Relaxed structures from a DFT study of interstitial Cl at the 90° Shockley partial in Si (Fd-3m)

They can include metastable forms and reference structures, such as a clean host or a free molecule. Learned potentials proposed many of the starting structures, and made any amorphous part.

The defect in the dipole's cell (ClSi576, net moment 0.9 μB), relaxed in r2SCAN:
577
Lattice="18.8602 -18.9094 0.0129 21.0645 18.9094 -0.0214 0 0 15.3992" pbc="T T T"
Si 19.68 -16.15 0.01
Si 21.861 -15.347 0.016
Si 21.754 -12.991 0.012
Si 17.334 -12.181 0.012
Si 23.937 -12.162 0.011
Si 10.549 -9.861 0.015
Si 17.278 -9.821 0.009
Si 23.901 -9.821 0.007
Si 19.5 -9.045 0.009
Si 19.512 -6.688 0.009
Si 26.115 -6.705 -0.001
Si 8.262 -5.885 0.009
Si 15.066 -5.897 0.004
Si 21.735 -5.904 0.006
Si 28.33 -5.944 0.021
Si 28.355 -3.602 0.029
Si 15.16 -3.533 0.003
Si 21.82 -3.548 0.004
Si 3.686 -2.76 0.019
Si 17.428 -2.757 0.003
Si 17.729 -0.41 0.011
Si 1.1 0.395 0.027
Si 20.249 2.746 0.004
Si 7.355 2.789 0.001
Si 13.752 2.892 0.017
Si 22.491 3.547 0
Si 15.959 3.605 0.007
Si 29.343 5.843 0.026
Si 16.021 5.941 0.009
Si 22.614 5.903 0.002
Si 18.23 6.712 0.003
Si 24.856 6.681 0.003
Si 24.894 9.047 0.002
Si 11.647 9.063 -0.009
Si 18.25 9.059 0.005
Si 13.851 9.829 0.026
Si 27.128 9.831 0.012
Si 20.458 9.851 -0.002
Si 20.424 12.206 -0.004
Si 27.106 12.206 0.001
Si 16.018 12.945 -0.01
Si 22.634 12.994 -0.005
Si 22.542 15.352 -0.008
Si 18.106 16.133 -0.01
Si 3.363 -0.4 0.079
Si 7.639 0.426 0.071
Si 13.823 12.163 0.059
Si 30.567 -2.859 0.165
Si 13.352 0.61 0.262
Si 31.081 -0.613 0.676
Si 11.141 0.615 1.256
Si 33.316 -0.602 1.675
Si 11.72 -3.428 1.806
Si 10.589 2.867 1.76
Si 16.397 -16.144 1.937
Si 18.584 -15.341 1.942
Si 18.446 -12.985 1.938
Si 25.036 -12.959 1.923
Si 13.978 -12.2 1.938
Si 20.649 -12.198 1.937
Si 13.926 -9.821 1.929
Si 20.598 -9.846 1.933
Si 27.19 -9.819 1.907
Si 22.802 -9.055 1.934
Si 29.408 -9.096 1.927
Si 9.429 -9.043 1.942
Si 16.16 -9.039 1.939
Si 29.396 -6.776 1.935
Si 16.171 -6.671 1.941
Si 22.806 -6.711 1.932
Si 9.436 -6.639 1.93
Si 18.413 -5.9 1.937
Si 25.016 -5.947 1.925
Si 11.685 -5.827 1.869
Si 25.06 -3.609 1.925
Si 4.839 -3.536 1.949
Si 18.504 -3.541 1.94
Si 33.744 -2.89 1.928
Si 20.748 -2.752 1.93
Si 14.052 -2.704 1.908
Si 27.401 -0.559 1.874
Si 21.021 -0.402 1.913
Si 23.283 0.386 1.864
Si 37.735 0.402 1.913
Si 23.584 2.734 1.919
Si 4.099 2.759 1.933
Si 16.968 2.754 1.937
Si 19.19 3.547 1.933
Si 25.865 3.492 1.912
Si 6.246 3.608 1.905
Si 12.722 3.729 1.922
Si 33.433 3.681 1.916
Si 19.299 5.902 1.929
Si 25.973 5.867 1.921
Si 32.779 5.939 1.922
Si 12.743 6.037 1.931
Si 14.956 6.741 1.935
Si 21.522 6.699 1.928
Si 8.353 6.768 1.862
Si 28.264 9.035 1.938
Si 14.957 9.069 1.946
Si 21.557 9.059 1.927
Si 23.782 9.847 1.926
Si 17.156 9.851 1.93
Si 17.118 12.194 1.927
Si 23.758 12.211 1.923
Si 19.311 12.989 1.923
Si 25.982 13.008 1.926
Si 19.217 15.34 1.915
Si 21.404 16.141 1.915
Si 21.102 18.5 1.924
Si 31.589 -6.008 2.023
Si 27.266 -2.886 1.955
Si 7.063 -2.708 1.956
Si 14.531 -0.378 2.008
Si 4.492 0.412 2.001
Si 16.744 0.4 1.961
Si 29.598 2.481 2.034
Si 28.229 6.639 1.959
Si 31.565 -3.683 2.092
Si 6.803 -0.341 2.108
Cl 31.774 2.235 2.055
Si 29.546 0.15 2.299
Si 11.239 -0.345 3.462
Si 34.298 0.351 3.671
Si 9.481 3.684 3.695
Si 26.091 -9.075 3.841
Si 12.781 -9.031 3.848
Si 12.792 -6.632 3.824
Si 10.661 -2.651 3.753
Si 24.228 -0.42 3.837
Si 36.596 -0.415 3.787
Si 26.438 0.338 3.799
Si 1.119 0.402 3.848
Si 13.694 2.78 3.827
Si 22.503 3.542 3.849
Si 22.624 5.904 3.849
Si 9.46 6.008 3.764
Si 24.868 6.686 3.846
Si 24.91 9.06 3.846
Si 20.415 12.196 3.849
Si 27.148 12.253 3.847
Si 22.623 12.984 3.846
Si 22.525 15.34 3.841
Si 18.114 16.145 3.839
Si 19.685 -16.147 3.875
Si 15.338 -15.345 3.911
Si 21.865 -15.342 3.872
Si 15.114 -12.988 3.873
Si 21.75 -12.992 3.864
Si 17.329 -12.194 3.866
Si 23.94 -12.195 3.859
Si 10.548 -9.867 3.864
Si 23.892 -9.854 3.857
Si 17.279 -9.834 3.862
Si 19.499 -9.054 3.86
Si 19.513 -6.698 3.859
Si 26.08 -6.749 3.852
Si 28.297 -6.052 3.858
Si 15.051 -5.87 3.865
Si 21.733 -5.909 3.858
Si 8.324 -5.806 3.864
Si 28.3 -3.748 3.869
Si 21.816 -3.556 3.856
Si 34.817 -3.604 3.877
Si 15.12 -3.495 3.871
Si 8.315 -3.391 3.854
Si 3.661 -2.769 3.865
Si 24.036 -2.774 3.854
Si 17.408 -2.744 3.867
Si 3.349 -0.408 3.871
Si 17.713 -0.397 3.923
Si 13.435 0.423 3.9
Si 19.977 0.395 3.875
Si 20.26 2.746 3.856
Si 26.857 2.682 3.913
Si 34.229 2.741 3.914
Si 7.31 2.892 3.857
Si 15.908 3.554 3.857
Si 29.34 5.829 3.906
Si 15.998 5.907 3.859
Si 31.608 6.636 3.874
Si 18.213 6.691 3.853
Si 11.651 6.774 3.852
Si 18.24 9.041 3.851
Si 11.642 9.094 3.859
Si 13.859 9.82 3.878
Si 20.448 9.84 3.852
Si 27.148 9.861 3.856
Si 13.84 12.143 3.911
Si 16.019 12.961 3.861
Si 30.436 -2.879 4.024
Si 7.714 0.601 4.124
Si 29.159 3.44 4.08
Si 29.838 -0.641 4.544
Si 9.917 0.606 5.125
Si 27.64 -0.634 5.542
Si 10.458 2.85 5.626
Si 11.71 -3.437 5.738
Si 33.416 -0.413 5.697
Si 37.723 0.393 5.713
Si 8.368 6.748 5.715
Si 21.123 18.506 5.747
Si 16.405 -16.155 5.838
Si 18.588 -15.347 5.818
Si 18.441 -12.992 5.798
Si 25.035 -12.945 5.798
Si 13.958 -12.2 5.787
Si 20.645 -12.202 5.792
Si 13.921 -9.827 5.772
Si 20.595 -9.849 5.789
Si 27.198 -9.829 5.761
Si 22.8 -9.06 5.782
Si 29.404 -9.066 5.796
Si 9.429 -9.046 5.792
Si 16.155 -9.046 5.783
Si 16.174 -6.682 5.78
Si 22.805 -6.716 5.784
Si 29.394 -6.745 5.804
Si 9.435 -6.647 5.785
Si 25.015 -5.951 5.778
Si 31.598 -5.997 5.843
Si 18.415 -5.908 5.783
Si 11.68 -5.834 5.763
Si 4.824 -3.553 5.781
Si 18.512 -3.551 5.782
Si 25.057 -3.618 5.782
Si 27.266 -2.917 5.776
Si 20.754 -2.756 5.784
Si 33.695 -2.782 5.773
Si 7.032 -2.711 5.771
Si 14.013 -2.697 5.819
Si 21.032 -0.408 5.798
Si 4.33 0.406 5.824
Si 16.583 0.407 5.846
Si 23.258 0.399 5.786
Si 16.956 2.748 5.786
Si 23.549 2.748 5.798
Si 4.102 2.771 5.787
Si 19.186 3.541 5.779
Si 25.8 3.532 5.817
Si 32.879 3.523 5.758
Si 6.256 3.629 5.803
Si 12.669 3.583 5.753
Si 12.711 5.929 5.762
Si 19.297 5.9 5.778
Si 25.965 5.894 5.781
Si 32.801 5.889 5.781
Si 14.922 6.698 5.784
Si 21.523 6.691 5.776
Si 28.224 6.669 5.812
Si 14.94 9.038 5.8
Si 21.557 9.051 5.774
Si 28.259 9.053 5.787
Si 17.146 9.821 5.776
Si 23.782 9.835 5.773
Si 17.12 12.164 5.773
Si 23.753 12.199 5.769
Si 19.306 12.989 5.772
Si 25.974 12.992 5.771
Si 19.219 15.346 5.768
Si 21.41 16.143 5.768
Si 31.568 -3.673 5.894
Si 6.537 -0.376 5.884
Si 14.265 -0.337 5.946
Si 30.641 2.668 5.866
Si 31.215 0.363 6.144
Si 9.822 -0.375 7.309
Si 26.74 0.33 7.548
Si 10.412 -2.683 7.596
Si 24.422 -0.414 7.644
Si 34.513 0.373 7.598
Si 9.482 3.676 7.585
Si 9.453 5.998 7.641
Si 19.692 -16.149 7.738
Si 21.87 -15.345 7.73
Si 15.086 -12.994 7.717
Si 21.758 -12.989 7.717
Si 17.307 -12.2 7.718
Si 23.939 -12.158 7.714
Si 10.553 -9.864 7.716
Si 17.266 -9.836 7.714
Si 23.905 -9.818 7.71
Si 12.786 -9.052 7.698
Si 19.49 -9.052 7.712
Si 26.111 -9.037 7.687
Si 12.812 -6.669 7.675
Si 19.511 -6.693 7.712
Si 26.122 -6.698 7.702
Si 8.262 -5.885 7.71
Si 15.064 -5.898 7.706
Si 21.736 -5.903 7.71
Si 28.335 -5.934 7.724
Si 28.37 -3.589 7.733
Si 34.799 -3.623 7.679
Si 8.19 -3.511 7.698
Si 15.159 -3.534 7.706
Si 21.83 -3.546 7.711
Si 3.685 -2.76 7.721
Si 17.425 -2.758 7.707
Si 24.062 -2.756 7.703
Si 17.726 -0.411 7.716
Si 36.726 -0.408 7.661
Si 1.099 0.395 7.735
Si 19.955 0.399 7.7
Si 20.243 2.747 7.714
Si 27.014 2.689 7.662
Si 34.024 2.709 7.702
Si 7.361 2.789 7.7
Si 13.749 2.892 7.715
Si 29.333 3.434 7.733
Si 22.483 3.548 7.721
Si 15.955 3.606 7.706
Si 36.243 3.552 7.702
Si 29.365 5.829 7.717
Si 16.019 5.942 7.709
Si 22.617 5.905 7.706
Si 31.611 6.646 7.7
Si 11.656 6.74 7.683
Si 18.228 6.715 7.703
Si 24.861 6.682 7.71
Si 24.895 9.048 7.704
Si 11.648 9.062 7.691
Si 18.249 9.061 7.705
Si 13.852 9.83 7.725
Si 27.13 9.829 7.715
Si 20.457 9.852 7.699
Si 20.422 12.208 7.697
Si 27.107 12.204 7.701
Si 16.016 12.95 7.687
Si 22.632 12.995 7.696
Si 22.541 15.353 7.695
Si 18.1 16.137 7.687
Si 3.362 -0.401 7.784
Si 7.64 0.425 7.772
Si 13.824 12.163 7.758
Si 30.584 -2.852 7.854
Si 13.35 0.61 7.961
Si 31.122 -0.605 8.347
Si 11.14 0.615 8.955
Si 33.328 -0.598 9.358
Si 11.718 -3.428 9.505
Si 10.59 2.867 9.46
Si 16.336 -16.145 9.641
Si 18.543 -15.344 9.643
Si 18.438 -12.988 9.638
Si 25.041 -12.958 9.623
Si 13.903 -12.254 9.637
Si 20.644 -12.196 9.636
Si 13.896 -9.863 9.629
Si 20.602 -9.841 9.633
Si 27.193 -9.818 9.607
Si 16.134 -9.063 9.639
Si 29.41 -9.095 9.626
Si 9.432 -9.042 9.642
Si 22.809 -9.041 9.634
Si 29.398 -6.775 9.634
Si 16.161 -6.688 9.641
Si 22.827 -6.692 9.632
Si 9.437 -6.639 9.63
Si 18.404 -5.909 9.637
Si 25.042 -5.909 9.626
Si 11.685 -5.826 9.569
Si 25.122 -3.558 9.627
Si 4.84 -3.536 9.649
Si 18.503 -3.547 9.64
Si 33.739 -2.888 9.626
Si 20.748 -2.752 9.631
Si 14.049 -2.704 9.608
Si 21.027 -0.403 9.614
Si 27.591 -0.429 9.586
Si 23.292 0.391 9.565
Si 37.71 0.403 9.615
Si 23.614 2.737 9.618
Si 4.118 2.76 9.634
Si 16.959 2.755 9.637
Si 32.735 3.389 9.625
Si 25.91 3.491 9.614
Si 6.261 3.61 9.605
Si 19.177 3.55 9.633
Si 12.722 3.729 9.621
Si 32.727 5.802 9.619
Si 19.298 5.905 9.629
Si 25.99 5.866 9.62
Si 12.743 6.036 9.63
Si 14.956 6.742 9.635
Si 21.521 6.703 9.628
Si 8.356 6.769 9.562
Si 28.271 9.026 9.637
Si 14.956 9.071 9.646
Si 21.556 9.062 9.626
Si 23.782 9.848 9.625
Si 17.153 9.855 9.629
Si 17.113 12.2 9.627
Si 23.758 12.212 9.623
Si 19.307 12.992 9.622
Si 25.982 13.008 9.626
Si 19.207 15.343 9.614
Si 21.396 16.143 9.615
Si 21.085 18.502 9.626
Si 31.589 -6.005 9.721
Si 27.34 -2.787 9.658
Si 7.063 -2.709 9.656
Si 14.527 -0.378 9.708
Si 4.496 0.41 9.702
Si 16.738 0.401 9.661
Si 30.38 2.646 9.729
Si 28.251 6.628 9.658
Si 31.564 -3.679 9.789
Si 6.806 -0.343 9.808
Si 29.791 0.342 10.014
Si 11.239 -0.345 11.161
Si 34.245 0.338 11.381
Si 9.487 3.683 11.396
Si 19.695 -16.146 11.55
Si 26.094 -9.068 11.538
Si 12.778 -9.031 11.544
Si 26.088 -6.741 11.549
Si 12.791 -6.633 11.523
Si 21.828 -3.552 11.55
Si 24.053 -2.761 11.546
Si 10.66 -2.651 11.453
Si 24.27 -0.408 11.521
Si 36.564 -0.414 11.487
Si 1.114 0.401 11.545
Si 26.487 0.369 11.475
Si 20.256 2.746 11.547
Si 33.992 2.705 11.529
Si 13.691 2.781 11.528
Si 22.498 3.544 11.53
Si 36.226 3.534 11.535
Si 22.627 5.906 11.545
Si 9.462 6.008 11.464
Si 31.61 6.638 11.55
Si 24.874 6.686 11.539
Si 18.238 9.044 11.55
Si 24.912 9.061 11.543
Si 20.413 12.198 11.547
Si 27.15 12.251 11.545
Si 22.622 12.985 11.545
Si 22.522 15.341 11.539
Si 18.103 16.148 11.539
Si 21.872 -15.339 11.559
Si 15.078 -13.01 11.554
Si 21.753 -12.99 11.559
Si 17.302 -12.212 11.559
Si 23.942 -12.191 11.556
Si 10.551 -9.869 11.561
Si 17.266 -9.848 11.557
Si 23.896 -9.849 11.554
Si 19.49 -9.06 11.557
Si 19.513 -6.701 11.555
Si 28.303 -6.041 11.553
Si 15.048 -5.871 11.562
Si 21.735 -5.905 11.554
Si 8.324 -5.806 11.563
Si 28.317 -3.734 11.562
Si 34.807 -3.6 11.582
Si 15.118 -3.497 11.568
Si 8.315 -3.392 11.554
Si 3.66 -2.769 11.563
Si 17.404 -2.745 11.564
Si 3.345 -0.409 11.569
Si 17.71 -0.398 11.619
Si 13.433 0.423 11.6
Si 19.972 0.396 11.567
Si 26.977 2.694 11.577
Si 7.317 2.892 11.558
Si 15.903 3.555 11.558
Si 29.36 5.822 11.616
Si 15.997 5.908 11.559
Si 18.211 6.693 11.552
Si 11.653 6.773 11.552
Si 11.643 9.093 11.558
Si 13.859 9.822 11.579
Si 20.446 9.842 11.551
Si 27.151 9.86 11.551
Si 13.837 12.146 11.611
Si 16.015 12.965 11.563
Si 30.45 -2.866 11.726
Si 29.323 3.425 11.685
Si 7.717 0.601 11.824
Si 29.887 -0.616 12.227
Si 9.918 0.605 12.826
Si 27.667 -0.622 13.218
Si 10.459 2.849 13.329
Si 16.397 -16.153 13.436
Si 11.71 -3.437 13.438
Si 33.407 -0.414 13.427
Si 37.708 0.39 13.406
Si 25.805 3.531 13.441
Si 8.368 6.748 13.413
Si 21.113 18.505 13.443
Si 18.582 -15.347 13.467
Si 18.44 -12.991 13.481
Si 25.036 -12.945 13.495
Si 13.956 -12.2 13.478
Si 20.644 -12.202 13.484
Si 13.92 -9.827 13.467
Si 20.596 -9.848 13.483
Si 27.199 -9.829 13.458
Si 22.801 -9.058 13.477
Si 29.404 -9.066 13.493
Si 9.429 -9.046 13.485
Si 16.154 -9.046 13.479
Si 16.174 -6.682 13.476
Si 22.808 -6.713 13.48
Si 29.394 -6.744 13.5
Si 9.436 -6.647 13.485
Si 31.596 -5.993 13.546
Si 18.415 -5.907 13.478
Si 25.018 -5.945 13.473
Si 11.68 -5.833 13.461
Si 4.823 -3.553 13.479
Si 18.512 -3.551 13.476
Si 25.066 -3.611 13.475
Si 27.277 -2.904 13.465
Si 20.755 -2.755 13.473
Si 33.694 -2.783 13.492
Si 7.032 -2.712 13.47
Si 14.013 -2.697 13.517
Si 21.033 -0.408 13.483
Si 4.331 0.406 13.519
Si 16.582 0.407 13.544
Si 23.259 0.4 13.458
Si 16.956 2.748 13.483
Si 23.552 2.748 13.462
Si 4.103 2.771 13.478
Si 19.186 3.542 13.473
Si 32.869 3.523 13.498
Si 6.257 3.63 13.499
Si 12.669 3.583 13.456
Si 12.711 5.929 13.463
Si 19.297 5.9 13.475
Si 25.965 5.894 13.476
Si 32.798 5.89 13.466
Si 14.922 6.698 13.485
Si 21.524 6.691 13.471
Si 28.222 6.671 13.501
Si 14.939 9.039 13.5
Si 21.557 9.051 13.472
Si 28.258 9.054 13.484
Si 17.146 9.821 13.476
Si 23.783 9.835 13.47
Si 17.119 12.164 13.472
Si 23.753 12.199 13.467
Si 19.305 12.99 13.471
Si 25.974 12.992 13.468
Si 19.217 15.347 13.464
Si 21.408 16.143 13.466
Si 31.565 -3.668 13.602
Si 6.537 -0.376 13.582
Si 14.264 -0.337 13.646
Si 30.637 2.664 13.608
Si 31.208 0.355 13.885
Si 9.822 -0.375 15.01
Si 26.702 0.308 15.219
Si 10.412 -2.683 15.296
Si 24.392 -0.421 15.326
Si 34.523 0.378 15.323
Si 26.904 2.679 15.325
Si 34.236 2.753 15.309
Si 29.177 3.454 15.348
Si 9.478 3.676 15.286
Si 9.451 5.998 15.341
Si 15.339 -15.323 15.368
Si 15.12 -12.969 15.398
Si 12.789 -9.052 15.394
Si 26.108 -9.042 15.383
Si 12.812 -6.667 15.374
Si 34.806 -3.629 15.384
Si 8.19 -3.511 15.398
Si 24.049 -2.764 15.393
Si 36.732 -0.412 15.369
Si 19.96 0.399 15.391
Si 31.608 6.645 15.379
Si 11.655 6.74 15.382
